Relaxed structures from a DFT study of these cases:
- an O vacancy with added 2 F near the interface of amorphous SiO2 on amorphous InGaZnO4 (model 2)
- an O vacancy near the interface of amorphous SiO2 on amorphous InGaZnO4 (model 2)

They can include metastable forms and reference structures, such as a clean host or a free molecule. Learned potentials proposed many of the starting structures, and made any amorphous part.

A periodic cell (F2Ga20In20O149Si35Zn20), relaxed in r2SCAN:
246
Lattice="11 0 0 0 11 0 0 0 26.7144" pbc="T T T"
O 6.89 1.566 0.113
O 4.624 3.121 0.098
In 10.898 8.984 0.053
Zn 8.912 1.183 0.22
In 8.379 5.882 0.165
O 3.332 9.046 0.162
O 7.09 4.086 0.647
Zn 10.601 3.548 0.671
O 6.692 7.044 0.753
O 9.64 10.534 0.936
Zn 5.789 0.326 0.997
O 6.617 9.586 0.96
Ga 2.409 10.533 1.1
O 9.589 7.759 1.242
Zn 2.549 7.547 1.252
O 3.913 6.296 1.732
O 4.112 0.068 1.774
O 9.413 2.398 1.8
Zn 2.228 2.569 1.772
O 1.296 9.185 1.818
O 0.911 4.096 2.049
O 9.039 5.329 2.141
O 1.506 0.854 2.164
In 8.374 9.255 2.228
Zn 10.457 0.737 2.443
Zn 10.638 6.578 2.361
In 7.816 3.467 2.626
In 5.688 6.698 2.594
O 1.422 6.851 2.944
O 3.408 3.333 3.021
In 2.796 5.277 3.217
O 6.511 2.003 3.344
Ga 4.488 10.286 3.435
O 7.426 7.669 3.471
O 8.87 10.823 3.521
Ga 1.551 8.611 3.648
O 6.7 5.102 3.672
O 3.452 8.788 3.711
O 6.285 10.207 3.774
In 0.007 3.639 3.852
Ga 8.442 6.007 3.877
Zn 4.738 2.416 4.031
Zn 1.843 0.848 4.272
O 0.091 1.66 4.269
Ga 7.287 0.686 4.428
O 9.083 4.091 4.44
O 4.394 6.288 4.429
O 10.023 6.762 4.443
O 3.787 0.642 4.482
O 0.84 10.032 4.631
O 1.491 4.672 5.112
Zn 6.828 8.71 5.123
Zn 10.021 0.103 5.151
Ga 5.676 5.172 5.357
Ga 3.66 7.742 5.458
O 1.737 7.798 5.547
O 8.569 1.361 5.634
O 4.514 3.669 5.604
O 4.976 9.027 5.975
In 0.2 6.352 6.141
O 6.619 6.751 6.144
O 8.265 9.582 6.109
O 6.123 0.979 6.226
Ga 2.717 3.633 6.152
O 2.315 1.814 6.291
In 8.988 3.256 6.434
O 6.988 4.241 6.43
In 4.245 0.092 6.498
Ga 1.031 9.499 6.473
O 10.926 10.988 6.946
O 3.935 6.677 7.022
O 9.511 5.324 7.141
Zn 7.819 0.39 7.282
Zn 6.11 2.69 7.267
Ga 7.695 5.804 7.346
O 2.638 9.899 7.262
Ga 0.849 1.491 7.43
O 10.849 3.029 7.429
Zn 5.52 7.758 7.491
O 10.825 8.326 7.45
Ga 9.004 8.842 7.586
O 2.767 4.118 7.918
O 8.019 2.265 8.132
O 1.041 6.104 8.184
Ga 2.949 5.96 8.369
O 8.165 7.413 8.392
O 4.389 0.621 8.574
Zn 0.004 4.502 8.687
O 8.344 10.137 8.789
Zn 3.315 2.504 8.878
O 5.38 3.059 9.007
O 1.637 1.44 9.098
O 7.188 5.228 9.092
O 5.389 8.733 9.062
Ga 0.648 7.817 9.225
In 3.512 9.714 9.159
O 2.563 7.738 9.538
Ga 8.598 2.691 9.805
O 4.171 5.758 9.798
Ga 8.717 6.158 9.826
Ga 5.642 4.634 9.93
O 0.51 9.577 10.027
Zn 9.832 10.561 9.997
O 9.949 1.495 10.196
O 9.495 4.37 10.16
O 10.325 7.066 10.24
In 7.027 8.917 10.294
In 5.261 1.316 10.414
Ga 0.681 1.991 10.547
O 1.046 3.811 10.841
O 3.684 2.629 10.859
O 3.501 10.599 11.046
O 7.345 2.139 11.079
Ga 3.72 7.084 11.115
O 7.899 7.103 11.2
O 6.107 10.61 11.299
O 8.745 9.712 11.505
Ga 2.741 3.911 11.669
In 1.577 10.124 11.736
O 5.894 4.735 11.766
Zn 10.585 4.647 11.936
O 5.33 7.853 11.853
O 0.93 1.108 12.125
O 3.007 5.688 12.227
In 9.684 7.934 12.255
O 2.73 8.272 12.261
In 7.675 0.383 12.402
Zn 6.916 3.364 12.644
In 4.424 9.641 12.731
O 10.811 6.285 12.848
In 6.724 6.399 12.783
Zn 1.497 7.039 13.157
O 0.331 9.064 13.296
O 2.617 3.439 13.449
O 6.27 1.787 13.477
O 8.102 4.67 13.517
O 10.354 3.369 13.591
O 2.466 10.505 13.79
O 8.961 0.598 13.898
In 1.028 2.08 13.943
O 8.227 7.54 13.865
In 3.534 5.104 14.242
O 5.628 10.434 14.181
O 5.34 6.252 14.418
Si 1.17 9.858 14.479
Si 9.186 4.005 14.554
Si 5.677 0.947 14.739
O 0.205 0.073 15.01
O 2.23 6.517 15.059
O 4.231 1.555 15.16
Si 9.565 10.916 15.19
Si 8.246 8.044 15.404
O 9.121 9.392 15.435
O 8.321 2.966 15.456
O 4.08 8.268 15.598
O 9.896 4.932 15.691
Si 5.362 7.282 15.709
O 1.48 8.918 15.746
O 1.765 2.466 15.785
O 6.675 8.177 15.814
Si 2.577 7.78 16.033
O 6.627 1.083 16.058
Si 3.31 2.448 16.116
O 4.017 4.024 16.114
O 9.219 0.734 16.534
Si 8.004 1.797 16.525
O 8.865 7.098 16.549
O 5.155 6.278 16.962
Si 9.514 5.715 17.052
Si 4.754 4.785 17.414
O 2.613 7.518 17.611
O 3.47 2.035 17.66
O 6.049 3.988 17.861
O 7.954 2.345 18.042
O 8.48 4.932 18.03
O 10.819 6.027 17.963
O 1.16 0.731 18.268
Si 7.486 3.785 18.586
O 3.718 4.838 18.629
Si 2.339 1.762 18.768
O 10.534 9.574 18.8
Si 2.646 7.887 19.182
F 8.017 9.024 19.226
O 1.605 3.099 19.287
Si 0.193 10.973 19.319
Si 10.986 6.394 19.541
O 3.007 9.431 19.458
O 1.239 7.382 19.777
Si 9.463 8.863 19.83
O 9.975 0.906 19.878
O 3.192 1.047 19.949
O 3.769 7.059 19.975
O 9.711 7.28 20.023
Si 3.878 5.465 20.126
O 7.373 3.782 20.203
O 0.176 5.024 20.39
Si 2.737 10.614 20.54
Si 1.371 3.949 20.644
O 5.334 5.25 20.712
O 1.118 10.669 20.651
O 2.723 4.774 21.012
O 9.577 9.714 21.209
Si 9.424 0.353 21.307
Si 6.482 4.395 21.428
O 7.837 0.552 21.571
O 1.075 2.895 21.821
O 3.491 10.422 21.928
O 5.709 3.259 22.302
O 7.331 5.368 22.363
O 10.209 1.126 22.482
O 5.922 10.245 22.923
Si 7.326 0.016 23.008
Si 0.279 2.196 23.037
Si 4.4 10.741 23.214
O 8.214 7.728 23.273
O 9.669 5.673 23.47
O 4.553 1.298 23.619
Si 8.117 6.125 23.559
Si 5.115 2.821 23.732
O 8.466 10.224 23.789
F 7.209 1.31 23.904
O 10.586 3.354 23.9
O 1.257 1.406 24.071
O 3.765 3.574 24.296
O 1.075 5.546 24.377
Si 8.835 8.757 24.365
O 3.712 9.926 24.414
Si 10.602 4.863 24.471
O 3.074 7.322 24.845
O 10.363 8.672 24.806
O 6.223 3.238 24.857
O 7.532 5.838 25.009
Si 3.836 8.654 25.4
Si 1.989 6.28 25.489
O 5.424 8.36 25.498
Si 1.082 1.345 25.687
O 8.001 8.565 25.763
Si 3.365 3.583 25.863
O 10.101 4.857 26.036
O 10.664 1.894 26.219
O 2.776 5.028 26.228
O 1.416 10.867 26.246
O 2.226 2.445 26.31
Si 6.242 3.052 26.46
O 1.164 7.086 26.621
Si 6.619 8.388 26.555

A periodic cell (F2Ga20In20O149Si35Zn20), relaxed in r2SCAN:
246
Lattice="11 0 0 0 11 0 0 0 26.7144" pbc="T T T"
O 4.748 3.087 0.032
In 10.918 8.974 0.044
In 8.374 5.832 0.136
O 6.978 1.437 0.164
O 3.357 9.021 0.198
Zn 8.996 1.158 0.252
O 7.213 3.957 0.533
Zn 10.637 3.545 0.68
O 6.663 6.968 0.704
O 6.639 9.504 1.003
O 9.688 10.506 0.964
Zn 5.839 0.254 1.067
Ga 2.434 10.52 1.11
O 9.61 7.733 1.226
Zn 2.547 7.533 1.262
O 3.915 6.288 1.736
O 4.135 0.049 1.794
O 9.476 2.387 1.834
Zn 2.261 2.553 1.758
O 1.302 9.177 1.819
O 0.949 4.084 2.058
O 9.028 5.304 2.124
O 1.54 0.848 2.174
In 8.414 9.219 2.236
Zn 10.639 6.554 2.355
Zn 10.496 0.704 2.467
In 7.83 3.435 2.595
In 5.692 6.688 2.586
O 1.423 6.834 2.94
O 3.477 3.334 2.955
In 2.8 5.254 3.211
O 6.529 1.976 3.329
O 7.434 7.64 3.459
Ga 4.491 10.263 3.456
O 8.88 10.797 3.526
O 6.698 5.071 3.645
Ga 1.55 8.591 3.649
O 3.45 8.77 3.719
In 0.004 3.605 3.837
O 6.291 10.191 3.778
Ga 8.443 5.971 3.865
Zn 4.753 2.398 4.014
Zn 1.857 0.83 4.291
O 0.104 1.634 4.283
Ga 7.299 0.666 4.427
O 9.085 4.07 4.428
O 4.398 6.271 4.427
O 10.023 6.736 4.428
O 3.799 0.632 4.491
O 0.844 10.014 4.633
O 1.499 4.644 5.094
Zn 6.838 8.687 5.117
Zn 10.021 0.075 5.162
Ga 5.68 5.149 5.338
Ga 3.664 7.723 5.457
O 1.738 7.777 5.546
O 8.577 1.345 5.634
O 4.514 3.648 5.586
O 4.982 9.012 5.969
Ga 2.722 3.616 6.147
In 0.201 6.332 6.13
O 6.622 6.735 6.127
O 8.276 9.565 6.099
O 6.131 0.966 6.228
O 2.319 1.798 6.294
In 8.992 3.242 6.427
O 6.989 4.226 6.418
In 4.256 0.077 6.505
Ga 1.037 9.481 6.475
O 3.939 6.668 7.025
O 10.933 10.97 6.951
O 9.511 5.309 7.128
Zn 7.82 0.38 7.284
Zn 6.114 2.679 7.267
Ga 7.695 5.791 7.334
O 2.646 9.881 7.259
Ga 0.849 1.478 7.43
O 10.852 3.018 7.424
O 10.827 8.311 7.448
Zn 5.527 7.744 7.485
Ga 9.007 8.829 7.582
O 2.772 4.108 7.91
O 8.019 2.259 8.129
O 1.04 6.091 8.18
Ga 2.947 5.949 8.367
O 8.164 7.399 8.377
O 4.39 0.612 8.575
Zn 0.001 4.492 8.684
O 8.344 10.126 8.782
Zn 3.313 2.496 8.876
O 5.377 3.051 9.004
O 1.637 1.432 9.099
O 7.182 5.219 9.081
O 5.391 8.726 9.054
Ga 0.645 7.807 9.223
In 3.513 9.703 9.161
O 2.558 7.731 9.538
Ga 8.595 2.687 9.803
O 4.162 5.748 9.8
Ga 8.708 6.153 9.819
Ga 5.637 4.628 9.925
O 0.503 9.568 10.026
Zn 9.828 10.557 9.994
O 9.948 1.491 10.188
O 9.491 4.366 10.152
O 10.317 7.058 10.234
In 7.021 8.916 10.293
In 5.255 1.314 10.417
Ga 0.679 1.989 10.544
O 1.045 3.811 10.835
O 3.68 2.627 10.857
O 3.495 10.595 11.043
O 7.342 2.137 11.076
Ga 3.709 7.079 11.116
O 7.889 7.101 11.191
O 6.101 10.606 11.299
O 8.739 9.712 11.502
Ga 2.739 3.912 11.668
In 1.571 10.123 11.732
O 5.891 4.734 11.76
Zn 10.585 4.651 11.926
O 5.319 7.851 11.85
O 0.927 1.107 12.122
O 2.998 5.688 12.23
In 9.676 7.933 12.247
O 2.721 8.271 12.26
In 7.666 0.383 12.401
Zn 6.914 3.366 12.642
In 4.412 9.638 12.734
O 10.805 6.287 12.844
In 6.714 6.4 12.779
Zn 1.485 7.047 13.165
O 0.326 9.064 13.295
O 2.615 3.439 13.448
O 6.25 1.791 13.468
O 8.103 4.678 13.502
O 10.355 3.376 13.581
O 2.462 10.505 13.786
O 8.961 0.616 13.885
In 1.024 2.083 13.94
O 8.212 7.551 13.851
In 3.517 5.11 14.248
O 5.609 10.442 14.181
O 5.33 6.253 14.418
Si 9.186 4.015 14.54
Si 1.165 9.861 14.476
Si 5.662 0.956 14.736
O 0.201 0.081 14.999
O 2.218 6.527 15.068
O 4.227 1.572 15.181
Si 9.56 10.928 15.177
O 8.314 2.976 15.435
Si 8.236 8.057 15.391
O 9.103 9.408 15.415
O 4.07 8.276 15.592
O 9.897 4.939 15.68
Si 5.351 7.288 15.707
O 1.471 8.928 15.748
O 1.753 2.47 15.785
O 6.667 8.18 15.809
O 6.629 1.084 16.043
Si 2.569 7.792 16.04
Si 3.294 2.463 16.129
O 3.982 4.046 16.128
O 9.222 0.75 16.52
Si 8.001 1.806 16.505
O 8.874 7.114 16.525
Si 9.51 5.728 17.035
O 5.133 6.295 16.966
Si 4.734 4.803 17.422
O 2.61 7.546 17.62
O 3.452 2.067 17.679
O 6.035 3.994 17.827
O 7.948 2.36 18.018
O 8.461 4.952 18
O 10.805 6.038 17.962
O 1.118 0.818 18.271
Si 7.473 3.799 18.549
O 3.728 4.855 18.662
Si 2.319 1.81 18.789
O 10.539 9.651 18.766
F 8.058 9.092 19.025
Si 2.625 7.91 19.194
Si 0.132 0.067 19.307
O 1.598 3.154 19.31
Si 10.955 6.428 19.537
O 2.94 9.461 19.483
O 1.218 7.397 19.779
Si 9.441 8.929 19.756
O 9.899 0.99 19.863
O 3.156 1.068 19.967
O 3.756 7.087 19.987
O 9.688 7.347 19.981
O 7.353 3.796 20.162
Si 3.866 5.494 20.158
O 0.137 5.064 20.404
Si 2.648 10.648 20.553
O 1.037 10.761 20.647
Si 1.338 3.996 20.666
O 5.31 5.262 20.773
O 2.69 4.821 21.035
O 9.531 9.789 21.142
Si 9.329 0.43 21.287
Si 6.49 4.384 21.412
F 7.045 8.994 21.426
O 7.725 0.526 21.557
O 1.026 2.931 21.834
O 3.313 10.423 21.978
O 5.759 3.21 22.27
O 7.391 5.321 22.335
Si 7.191 10.227 22.4
O 10.115 1.182 22.475
Si 0.244 2.189 23.037
O 5.731 10.35 22.996
Si 4.224 10.786 23.246
O 8.276 7.647 23.328
O 9.727 5.633 23.477
O 4.346 1.36 23.574
Si 8.164 6.048 23.557
Si 5.145 2.762 23.683
O 8.212 10.121 23.655
O 1.23 1.361 24.041
O 10.601 3.323 23.967
O 3.958 3.703 24.31
O 1.135 5.505 24.389
Si 8.799 8.777 24.363
Si 10.652 4.841 24.497
O 3.61 9.954 24.474
O 6.375 2.802 24.761
O 10.331 8.873 24.789
O 3.117 7.311 24.859
O 7.539 5.696 24.977
Si 3.837 8.666 25.418
Si 2.042 6.257 25.497
O 5.438 8.418 25.484
Si 1.14 1.339 25.668
Si 3.469 3.592 25.849
O 8.015 8.506 25.777
O 10.152 4.872 26.06
O 2.321 2.436 26.238
O 2.836 5.013 26.249
O 1.468 10.87 26.25
O 10.742 1.892 26.255
Si 6.353 2.891 26.389
O 1.185 7.077 26.598
Si 6.621 8.35 26.557

A periodic cell (F2Ga20In20O149Si35Zn20), relaxed in r2SCAN:
246
Lattice="11 0 0 0 11 0 0 0 26.7144" pbc="T T T"
O 4.748 3.086 0.031
In 10.917 8.974 0.044
In 8.374 5.831 0.137
O 6.978 1.437 0.164
O 3.357 9.02 0.198
Zn 8.996 1.158 0.252
O 7.213 3.957 0.533
Zn 10.637 3.545 0.679
O 6.663 6.968 0.705
O 6.639 9.504 1.003
O 9.688 10.506 0.964
Zn 5.838 0.254 1.066
Ga 2.434 10.52 1.11
O 9.61 7.733 1.226
Zn 2.547 7.532 1.262
O 3.915 6.288 1.736
O 4.135 0.049 1.793
O 9.476 2.387 1.834
Zn 2.261 2.553 1.758
O 1.302 9.177 1.819
O 0.949 4.084 2.058
O 9.029 5.304 2.124
O 1.54 0.848 2.175
In 8.414 9.219 2.236
Zn 10.639 6.554 2.356
Zn 10.496 0.704 2.468
In 7.83 3.435 2.595
In 5.692 6.687 2.586
O 1.423 6.834 2.941
O 3.478 3.334 2.955
In 2.8 5.254 3.211
O 6.53 1.976 3.33
O 7.434 7.64 3.459
Ga 4.491 10.263 3.456
O 8.88 10.797 3.526
O 6.699 5.071 3.645
Ga 1.55 8.591 3.649
O 3.45 8.77 3.719
In 0.004 3.604 3.836
O 6.291 10.191 3.778
Ga 8.443 5.971 3.866
Zn 4.753 2.398 4.014
Zn 1.857 0.83 4.291
O 0.104 1.633 4.283
Ga 7.299 0.666 4.427
O 9.085 4.07 4.428
O 4.398 6.271 4.427
O 10.023 6.737 4.428
O 3.799 0.632 4.491
O 0.844 10.014 4.633
O 1.499 4.644 5.094
Zn 6.838 8.687 5.117
Zn 10.021 0.075 5.162
Ga 5.68 5.149 5.338
Ga 3.664 7.723 5.457
O 1.738 7.777 5.547
O 8.577 1.345 5.635
O 4.514 3.648 5.585
O 4.982 9.012 5.969
Ga 2.721 3.616 6.147
In 0.201 6.332 6.13
O 6.622 6.734 6.128
O 8.276 9.565 6.099
O 6.131 0.966 6.228
O 2.319 1.798 6.294
In 8.992 3.242 6.427
O 6.989 4.225 6.418
In 4.256 0.077 6.505
Ga 1.037 9.481 6.475
O 3.939 6.668 7.025
O 10.933 10.97 6.951
O 9.511 5.309 7.128
Zn 7.82 0.38 7.284
Zn 6.114 2.679 7.267
Ga 7.695 5.79 7.334
O 2.646 9.881 7.259
Ga 0.849 1.478 7.43
O 10.852 3.018 7.424
O 10.827 8.311 7.448
Zn 5.527 7.744 7.485
Ga 9.007 8.829 7.582
O 2.772 4.108 7.91
O 8.02 2.259 8.129
O 1.04 6.091 8.18
Ga 2.947 5.949 8.367
O 8.164 7.398 8.377
O 4.39 0.612 8.576
Zn 0.001 4.492 8.685
O 8.344 10.126 8.782
Zn 3.313 2.496 8.876
O 5.377 3.051 9.004
O 1.637 1.432 9.099
O 7.182 5.219 9.081
O 5.391 8.726 9.054
Ga 0.645 7.807 9.223
In 3.513 9.703 9.161
O 2.558 7.731 9.538
Ga 8.595 2.687 9.803
O 4.162 5.748 9.8
Ga 8.708 6.153 9.819
Ga 5.637 4.628 9.925
O 0.503 9.568 10.026
Zn 9.828 10.557 9.994
O 9.948 1.491 10.188
O 9.491 4.366 10.152
O 10.317 7.058 10.234
In 7.021 8.916 10.294
In 5.255 1.314 10.417
Ga 0.679 1.989 10.544
O 1.045 3.811 10.835
O 3.68 2.628 10.857
O 3.496 10.595 11.043
O 7.342 2.137 11.076
Ga 3.709 7.079 11.116
O 7.889 7.101 11.191
O 6.101 10.606 11.299
O 8.739 9.712 11.502
Ga 2.739 3.912 11.668
In 1.571 10.123 11.732
O 5.891 4.734 11.76
Zn 10.585 4.651 11.926
O 5.32 7.851 11.85
O 0.928 1.107 12.122
O 2.998 5.688 12.23
In 9.676 7.933 12.247
O 2.721 8.271 12.26
In 7.666 0.383 12.401
Zn 6.914 3.366 12.642
In 4.412 9.637 12.734
O 10.804 6.287 12.844
In 6.714 6.4 12.779
Zn 1.485 7.047 13.165
O 0.326 9.064 13.296
O 2.615 3.439 13.448
O 6.25 1.791 13.468
O 8.103 4.679 13.501
O 10.355 3.376 13.58
O 2.463 10.505 13.786
O 8.962 0.616 13.884
In 1.024 2.083 13.94
O 8.212 7.552 13.851
In 3.517 5.11 14.248
O 5.609 10.442 14.181
O 5.33 6.254 14.418
Si 9.186 4.015 14.54
Si 1.165 9.861 14.476
Si 5.662 0.956 14.736
O 0.201 0.081 14.999
O 2.218 6.527 15.068
O 4.227 1.573 15.181
Si 9.56 10.928 15.177
O 8.314 2.976 15.435
Si 8.236 8.057 15.391
O 9.103 9.408 15.415
O 4.07 8.276 15.592
O 9.897 4.938 15.679
Si 5.351 7.288 15.707
O 1.471 8.928 15.748
O 1.753 2.47 15.785
O 6.666 8.18 15.809
O 6.629 1.084 16.043
Si 2.57 7.793 16.04
Si 3.294 2.463 16.129
O 3.982 4.047 16.128
O 9.222 0.75 16.52
Si 8.001 1.806 16.505
O 8.874 7.114 16.525
Si 9.51 5.728 17.035
O 5.132 6.295 16.966
Si 4.733 4.804 17.422
O 2.61 7.546 17.621
O 3.452 2.067 17.679
O 6.035 3.995 17.828
O 7.948 2.361 18.017
O 8.461 4.952 17.999
O 10.805 6.038 17.961
O 1.117 0.818 18.271
Si 7.473 3.8 18.549
O 3.728 4.855 18.662
Si 2.319 1.81 18.789
O 10.54 9.651 18.766
F 8.058 9.092 19.023
Si 2.625 7.91 19.195
Si 0.132 0.067 19.307
O 1.598 3.153 19.31
Si 10.954 6.428 19.536
O 2.94 9.461 19.484
O 1.218 7.396 19.779
Si 9.441 8.928 19.755
O 9.898 0.99 19.863
O 3.156 1.068 19.966
O 3.756 7.087 19.988
O 9.688 7.347 19.98
O 7.353 3.796 20.162
Si 3.865 5.493 20.158
O 0.136 5.064 20.403
Si 2.647 10.649 20.553
O 1.036 10.761 20.647
Si 1.337 3.995 20.666
O 5.309 5.261 20.773
O 2.689 4.821 21.035
O 9.531 9.789 21.142
Si 9.328 0.43 21.287
Si 6.49 4.384 21.412
F 7.048 8.991 21.424
O 7.724 0.524 21.556
O 1.025 2.93 21.834
O 3.31 10.424 21.979
O 5.76 3.209 22.27
O 7.39 5.321 22.335
Si 7.19 10.224 22.399
O 10.114 1.182 22.474
Si 0.244 2.188 23.037
O 5.73 10.345 22.992
Si 4.225 10.784 23.246
O 8.276 7.646 23.329
O 9.727 5.633 23.477
O 4.351 1.357 23.575
Si 8.164 6.047 23.557
Si 5.146 2.761 23.684
O 8.211 10.121 23.654
O 1.229 1.36 24.04
O 10.601 3.322 23.967
O 3.959 3.701 24.31
O 1.134 5.505 24.389
Si 8.799 8.777 24.363
Si 10.652 4.841 24.497
O 3.61 9.954 24.474
O 6.377 2.803 24.762
O 10.331 8.873 24.789
O 3.117 7.31 24.859
O 7.539 5.696 24.977
Si 3.837 8.665 25.419
Si 2.042 6.256 25.498
O 5.438 8.418 25.485
Si 1.14 1.338 25.668
Si 3.469 3.591 25.849
O 8.015 8.506 25.778
O 10.152 4.872 26.06
O 2.321 2.435 26.238
O 2.836 5.013 26.248
O 1.468 10.869 26.25
O 10.742 1.891 26.255
Si 6.353 2.891 26.39
O 1.185 7.076 26.599
Si 6.621 8.35 26.558

A periodic cell (F2Ga20In20O149Si35Zn20), relaxed in r2SCAN:
246
Lattice="11 0 0 0 11 0 0 0 26.7144" pbc="T T T"
O 6.892 1.571 0.116
O 4.627 3.127 0.103
In 10.902 8.991 0.057
Zn 8.914 1.188 0.223
In 8.382 5.888 0.169
O 3.336 9.053 0.167
Zn 10.603 3.554 0.677
O 7.094 4.091 0.651
O 6.697 7.05 0.758
O 9.643 10.54 0.94
Zn 5.792 0.331 1
O 6.621 9.592 0.965
Ga 2.413 10.54 1.105
O 9.594 7.765 1.246
Zn 2.554 7.553 1.257
O 3.918 6.303 1.737
O 4.117 0.074 1.779
O 9.414 2.402 1.802
Zn 2.231 2.577 1.777
O 1.3 9.192 1.822
O 0.913 4.103 2.054
O 9.043 5.335 2.145
O 1.51 0.861 2.168
In 8.379 9.261 2.233
Zn 10.46 0.744 2.446
Zn 10.644 6.583 2.363
In 7.821 3.474 2.631
In 5.693 6.705 2.599
O 1.428 6.858 2.948
O 3.412 3.34 3.026
In 2.802 5.285 3.223
O 6.515 2.01 3.349
Ga 4.492 10.292 3.44
O 7.431 7.676 3.476
O 8.875 10.83 3.525
O 6.705 5.109 3.676
Ga 1.555 8.617 3.653
O 3.456 8.795 3.715
O 6.289 10.214 3.779
In 0.014 3.648 3.86
Ga 8.448 6.013 3.88
Zn 4.742 2.423 4.036
Zn 1.848 0.855 4.277
O 0.096 1.668 4.271
Ga 7.292 0.694 4.433
O 9.088 4.098 4.444
O 4.399 6.296 4.434
O 10.03 6.767 4.446
O 3.792 0.649 4.487
O 0.845 10.04 4.636
O 1.498 4.68 5.117
Zn 6.833 8.718 5.128
Zn 10.026 0.111 5.155
Ga 5.681 5.18 5.362
Ga 3.665 7.749 5.463
O 8.575 1.369 5.638
O 4.519 3.676 5.608
O 1.742 7.806 5.551
O 4.981 9.034 5.98
In 0.205 6.36 6.146
O 6.624 6.758 6.148
O 8.271 9.589 6.113
O 6.128 0.986 6.23
Ga 2.723 3.641 6.158
O 2.32 1.822 6.295
In 8.994 3.264 6.439
O 6.993 4.248 6.434
In 4.25 0.1 6.503
Ga 1.036 9.507 6.477
O 10.931 10.996 6.949
O 3.941 6.684 7.027
O 9.516 5.331 7.145
Zn 7.824 0.397 7.286
Zn 6.116 2.697 7.272
O 2.643 9.906 7.266
Ga 0.854 1.498 7.434
O 10.855 3.037 7.432
Ga 7.7 5.812 7.351
Zn 5.525 7.765 7.496
O 10.83 8.334 7.455
Ga 9.01 8.85 7.591
O 2.772 4.125 7.924
O 8.024 2.273 8.137
O 1.046 6.112 8.189
Ga 2.954 5.967 8.374
O 8.17 7.42 8.396
O 4.395 0.629 8.579
Zn 0.01 4.509 8.693
O 8.35 10.145 8.793
Zn 3.32 2.511 8.884
O 5.385 3.066 9.012
O 1.643 1.447 9.103
O 7.194 5.235 9.097
O 5.394 8.741 9.067
Ga 0.654 7.824 9.23
In 3.517 9.722 9.164
O 2.568 7.746 9.543
Ga 8.603 2.699 9.81
O 4.177 5.766 9.803
Ga 8.722 6.165 9.83
Ga 5.647 4.641 9.935
O 0.515 9.585 10.031
Zn 9.837 10.568 10.002
O 9.955 1.502 10.198
O 9.501 4.377 10.164
O 10.33 7.073 10.244
In 7.033 8.924 10.298
In 5.267 1.324 10.419
Ga 0.687 1.997 10.551
O 1.051 3.818 10.845
O 3.69 2.636 10.864
O 7.351 2.146 11.084
Ga 3.724 7.091 11.12
O 3.505 10.606 11.051
O 7.904 7.11 11.205
O 6.112 10.617 11.303
O 8.75 9.719 11.51
Ga 2.746 3.918 11.674
In 1.582 10.131 11.742
O 5.9 4.742 11.771
Zn 10.591 4.654 11.941
O 5.335 7.86 11.858
O 0.935 1.115 12.129
O 3.012 5.695 12.232
In 9.688 7.941 12.259
O 2.734 8.279 12.267
In 7.679 0.389 12.408
Zn 6.921 3.371 12.649
In 4.428 9.648 12.736
In 6.729 6.406 12.788
O 10.816 6.291 12.852
Zn 1.501 7.045 13.162
O 0.335 9.072 13.302
O 6.275 1.794 13.481
O 2.622 3.446 13.453
O 8.107 4.676 13.523
O 10.36 3.376 13.595
O 2.471 10.512 13.795
O 8.966 0.602 13.903
In 1.033 2.087 13.948
O 8.232 7.548 13.869
In 3.538 5.11 14.247
O 5.633 10.441 14.185
O 5.345 6.259 14.422
Si 1.174 9.864 14.485
Si 9.191 4.011 14.558
Si 5.681 0.954 14.743
O 0.21 0.08 15.016
O 2.235 6.524 15.063
O 4.236 1.562 15.165
Si 9.57 10.921 15.196
Si 8.25 8.05 15.409
O 9.127 9.397 15.442
O 8.327 2.971 15.46
O 4.084 8.275 15.603
O 9.902 4.938 15.696
Si 5.367 7.289 15.714
O 1.77 2.473 15.79
O 6.679 8.185 15.819
O 1.484 8.924 15.752
Si 2.582 7.787 16.038
O 6.632 1.089 16.062
Si 3.315 2.455 16.121
O 4.022 4.031 16.119
O 9.224 0.74 16.539
Si 8.008 1.803 16.53
O 8.867 7.102 16.553
O 5.16 6.285 16.967
Si 9.519 5.72 17.057
Si 4.759 4.793 17.419
O 2.619 7.525 17.616
O 3.474 2.042 17.666
O 6.054 3.996 17.867
O 7.958 2.351 18.047
O 8.486 4.938 18.036
O 10.824 6.035 17.967
O 1.164 0.739 18.272
Si 7.491 3.791 18.591
O 3.722 4.845 18.633
Si 2.343 1.77 18.773
O 10.537 9.582 18.802
Si 2.651 7.894 19.186
F 8.02 9.029 19.229
O 1.609 3.107 19.291
Si 0.197 10.98 19.321
Si 10.991 6.402 19.545
O 3.013 9.438 19.462
O 1.243 7.391 19.782
Si 9.466 8.87 19.833
O 9.978 0.913 19.882
O 3.195 1.054 19.954
O 3.773 7.066 19.981
O 9.716 7.288 20.027
Si 3.883 5.472 20.13
O 7.378 3.787 20.208
O 0.182 5.032 20.395
Si 2.74 10.621 20.544
Si 1.376 3.957 20.649
O 5.34 5.257 20.715
O 1.121 10.675 20.653
O 2.729 4.78 21.017
O 9.579 9.722 21.212
Si 9.428 0.36 21.31
Si 6.487 4.401 21.432
O 7.84 0.561 21.575
O 1.079 2.904 21.826
O 3.49 10.431 21.935
O 5.711 3.267 22.306
O 7.336 5.373 22.367
O 10.213 1.133 22.486
O 5.924 10.253 22.924
Si 7.329 0.024 23.011
Si 0.283 2.203 23.041
Si 4.403 10.748 23.218
O 8.217 7.735 23.277
O 9.673 5.682 23.476
O 4.556 1.306 23.623
Si 8.121 6.132 23.564
Si 5.117 2.829 23.736
O 8.468 10.23 23.792
F 7.212 1.317 23.907
O 10.588 3.361 23.904
O 1.26 1.413 24.076
O 3.768 3.581 24.3
O 1.08 5.551 24.382
Si 8.838 8.764 24.369
O 3.717 9.934 24.419
Si 10.605 4.869 24.476
O 3.077 7.33 24.849
O 10.366 8.68 24.81
O 6.226 3.246 24.862
O 7.535 5.843 25.013
Si 3.84 8.66 25.405
Si 1.993 6.286 25.494
O 5.428 8.366 25.503
Si 1.085 1.351 25.691
O 8.005 8.572 25.767
Si 3.368 3.59 25.867
O 10.104 4.863 26.041
O 10.668 1.9 26.223
O 2.781 5.036 26.234
O 2.229 2.452 26.314
O 1.42 10.874 26.251
Si 6.246 3.058 26.464
O 1.168 7.093 26.626
Si 6.623 8.394 26.56
